Relaxed crystal structures

Ba2La3Ti3NbO15 (P3c1), relaxed in HSE06:
{"group": "P3c1", "cell": {"a": 5.609, "c": 23.211}, "sites": [["Ba", "2a", 0, 0, 0], ["Ba", "2b", "1/3", "2/3", 0.0702], ["La", "2a", 0, 0, 0.1728], ["La", "2b", "1/3", "2/3", 0.3851], ["La", "2c", "2/3", "1/3", 0.2805], ["Ti", "2a", 0, 0, 0.3296], ["Ti", "2b", "1/3", "2/3", 0.2308], ["Ti", "2c", "2/3", "1/3", 0.1291], ["Nb", "2c", "2/3", "1/3", 0.4344], ["O", "6d", 0.0045, 0.4637, 0.4698], ["O", "6d", 0.1084, 0.3333, 0.284], ["O", "6d", 0.3341, 0.135, 0.0953], ["O", "6d", 0.3378, 0.1101, 0.8738], ["O", "6d", 0.4475, 0.0007, 0.6918]]}

La7Al5Ti3O24 (R3), relaxed in HSE06:
{"group": "R3", "cell": {"a": 10.794, "c": 13.215}, "sites": [["La", "3a", 0, 0, 0.5], ["La", "9b", 0.5047, 0.0042, 0.0009], ["La", "9b", 0.4918, -0.0144, 0.5011], ["Al", "3a", 0, 0, 0.2494], ["Al", "3a", 0, 0, 0.7529], ["Al", "9b", 0.5016, 0.0032, 0.2507], ["Ti", "9b", 0.494, -0.013, 0.7489], ["O", "9b", 0.271, -0.0017, -0.0048], ["O", "9b", 0.7606, 0.0051, 0.0037], ["O", "9b", 0.2744, 0.5022, 0.0021], ["O", "9b", 0.7612, 0.5002, -0.0003], ["O", "9b", 0.2282, -0.0058, 0.4975], ["O", "9b", 0.7329, 0.0035, 0.5063], ["O", "9b", 0.2357, 0.4929, 0.4934], ["O", "9b", 0.7247, 0.504, 0.5084]]}

LaSiBO5 (P21/c), relaxed in HSE06:
{"group": "P2_1/c", "cell": {"a": 5.019, "b": 7.588, "c": 9.781, "beta": 92.13}, "sites": [["La", "4e", 0.9939, 0.1119, 0.3193], ["Si", "4e", 0.4648, 0.2609, 0.0777], ["B", "4e", 0.5293, 0.4034, 0.334], ["O", "4e", 0.2258, 0.3923, 0.0358], ["O", "4e", 0.6401, 0.2835, 0.4436], ["O", "4e", 0.6698, 0.3414, 0.2003], ["O", "4e", 0.3501, 0.0797, 0.1446], ["O", "4e", 0.2523, 0.3967, 0.3183]]}

LaYSi2B2O10 (Pc), relaxed in HSE06:
{"group": "Pc", "cell": {"a": 4.873, "b": 7.468, "c": 9.724, "beta": 92.04}, "sites": [["La", "2a", 0.9939, 0.8605, 0.3193], ["Y", "2a", 0.0039, 0.6417, 0.6776], ["Si", "2a", 0.4697, 0.0159, 0.0789], ["Si", "2a", 0.5353, 0.488, 0.9258], ["B", "2a", 0.5356, 0.1629, 0.3338], ["B", "2a", 0.471, 0.3551, 0.6689], ["O", "2a", 0.2173, 0.1449, 0.0396], ["O", "2a", 0.7685, 0.348, 0.9729], ["O", "2a", 0.6369, 0.0322, 0.4408], ["O", "2a", 0.3452, 0.4678, 0.558], ["O", "2a", 0.6829, 0.102, 0.1986], ["O", "2a", 0.3219, 0.4168, 0.7999], ["O", "2a", 0.3675, 0.8312, 0.1516], ["O", "2a", 0.676, 0.6663, 0.8608], ["O", "2a", 0.2515, 0.1652, 0.3156], ["O", "2a", 0.7566, 0.3717, 0.6843]]}

LaScSi2B2O10 (Pc), relaxed in HSE06:
{"group": "Pc", "cell": {"a": 4.758, "b": 7.355, "c": 9.695, "beta": 92.14}, "sites": [["La", "2a", 0.9939, 0.8579, 0.3193], ["Sc", "2a", -0.0025, 0.6508, 0.6754], ["Si", "2a", 0.4692, 0.0194, 0.0808], ["Si", "2a", 0.537, 0.4876, 0.9356], ["B", "2a", 0.5309, 0.1698, 0.3346], ["B", "2a", 0.4766, 0.3658, 0.6774], ["O", "2a", 0.1981, 0.1414, 0.0464], ["O", "2a", 0.7752, 0.3447, 0.9828], ["O", "2a", 0.6187, 0.024, 0.4359], ["O", "2a", 0.3366, 0.4762, 0.5681], ["O", "2a", 0.6853, 0.1141, 0.1986], ["O", "2a", 0.3257, 0.415, 0.8079], ["O", "2a", 0.392, 0.8294, 0.1578], ["O", "2a", 0.6844, 0.6675, 0.8729], ["O", "2a", 0.2401, 0.1806, 0.3123], ["O", "2a", 0.7701, 0.3925, 0.6897]]}

LaScSi2B2O10 (Pc), relaxed in r2SCAN:
{"group": "Pc", "cell": {"a": 4.751, "b": 7.371, "c": 9.705, "beta": 92.34}, "sites": [["La", "2a", 0.9939, 0.8583, 0.3193], ["Sc", "2a", -0.0015, 0.6501, 0.677], ["Si", "2a", 0.4716, 0.0201, 0.0819], ["Si", "2a", 0.5361, 0.4872, 0.9363], ["B", "2a", 0.5327, 0.171, 0.3368], ["B", "2a", 0.4765, 0.3662, 0.6774], ["O", "2a", 0.199, 0.1414, 0.0476], ["O", "2a", 0.7735, 0.3433, 0.9833], ["O", "2a", 0.6216, 0.0244, 0.4376], ["O", "2a", 0.3343, 0.4754, 0.5677], ["O", "2a", 0.6873, 0.1158, 0.1997], ["O", "2a", 0.3239, 0.4166, 0.8077], ["O", "2a", 0.3961, 0.8301, 0.1593], ["O", "2a", 0.6871, 0.6666, 0.875], ["O", "2a", 0.241, 0.1814, 0.3147], ["O", "2a", 0.7706, 0.3939, 0.6898]]}

LaHfSiB3O10 (Pc), relaxed in HSE06:
{"group": "Pc", "cell": {"a": 4.628, "b": 7.298, "c": 9.4, "beta": 92.6}, "sites": [["La", "2a", 0.9939, 0.8524, 0.3193], ["Hf", "2a", 1.0152, 0.636, 0.6763], ["Si", "2a", 0.4853, 0.023, 0.0866], ["B", "2a", 0.5449, 0.4864, 0.9341], ["B", "2a", 0.5473, 0.1872, 0.3457], ["B", "2a", 0.4883, 0.3722, 0.6761], ["O", "2a", 0.2045, 0.1445, 0.0502], ["O", "2a", 0.7577, 0.3518, 0.9811], ["O", "2a", 0.6418, 0.0352, 0.4436], ["O", "2a", 0.3518, 0.4766, 0.5593], ["O", "2a", 0.707, 0.1273, 0.2031], ["O", "2a", 0.3412, 0.4287, 0.8084], ["O", "2a", 0.416, 0.8325, 0.1688], ["O", "2a", 0.6957, 0.6476, 0.8794], ["O", "2a", 0.2484, 0.1879, 0.3189], ["O", "2a", 0.7931, 0.3927, 0.6854]]}

LaLuSi2B2O10 (Pc), relaxed in HSE06:
{"group": "Pc", "cell": {"a": 4.837, "b": 7.441, "c": 9.712, "beta": 91.99}, "sites": [["La", "2a", 0.9939, 0.86, 0.3193], ["Lu", "2a", 0.0028, 0.6429, 0.6772], ["Si", "2a", 0.4704, 0.0171, 0.0793], ["Si", "2a", 0.5352, 0.4879, 0.9273], ["B", "2a", 0.5359, 0.1648, 0.3339], ["B", "2a", 0.4716, 0.3573, 0.6701], ["O", "2a", 0.2142, 0.1453, 0.0409], ["O", "2a", 0.7684, 0.3467, 0.9751], ["O", "2a", 0.6347, 0.0312, 0.4399], ["O", "2a", 0.3418, 0.4688, 0.5594], ["O", "2a", 0.6855, 0.1049, 0.1983], ["O", "2a", 0.3208, 0.4179, 0.8007], ["O", "2a", 0.3726, 0.8313, 0.1533], ["O", "2a", 0.6804, 0.6657, 0.8625], ["O", "2a", 0.25, 0.1689, 0.3151], ["O", "2a", 0.7593, 0.376, 0.685]]}

Ca3La2Si4B4O20 (P-1), relaxed in HSE06:
{"group": "P-1", "cell": {"a": 4.989, "b": 7.589, "c": 9.865, "alpha": 89.82, "beta": 90.76, "gamma": 91.61}, "sites": [["La", "2i", 0.9942, 0.1277, 0.3354], ["Ca", "2i", 0.9866, 0.4148, 0.8241], ["Ca", "1a", 0, 0, 0], ["Si", "2i", 0.4698, 0.2678, 0.0782], ["Si", "2i", 0.4645, 0.2444, 0.5842], ["B", "2i", 0.5327, 0.4079, 0.333], ["B", "2i", 0.5333, 0.094, 0.8303], ["O", "2i", 0.2243, 0.3814, 0.0301], ["O", "2i", 0.2292, 0.1061, 0.5407], ["O", "2i", 0.6377, 0.2918, 0.4471], ["O", "2i", 0.6524, 0.2076, 0.9471], ["O", "2i", 0.6756, 0.3383, 0.2004], ["O", "2i", 0.6643, 0.1613, 0.7029], ["O", "2i", 0.3362, 0.0828, 0.1462], ["O", "2i", 0.3381, 0.418, 0.6516], ["O", "2i", 0.2562, 0.3974, 0.3179], ["O", "2i", 0.2542, 0.0801, 0.8259]]}
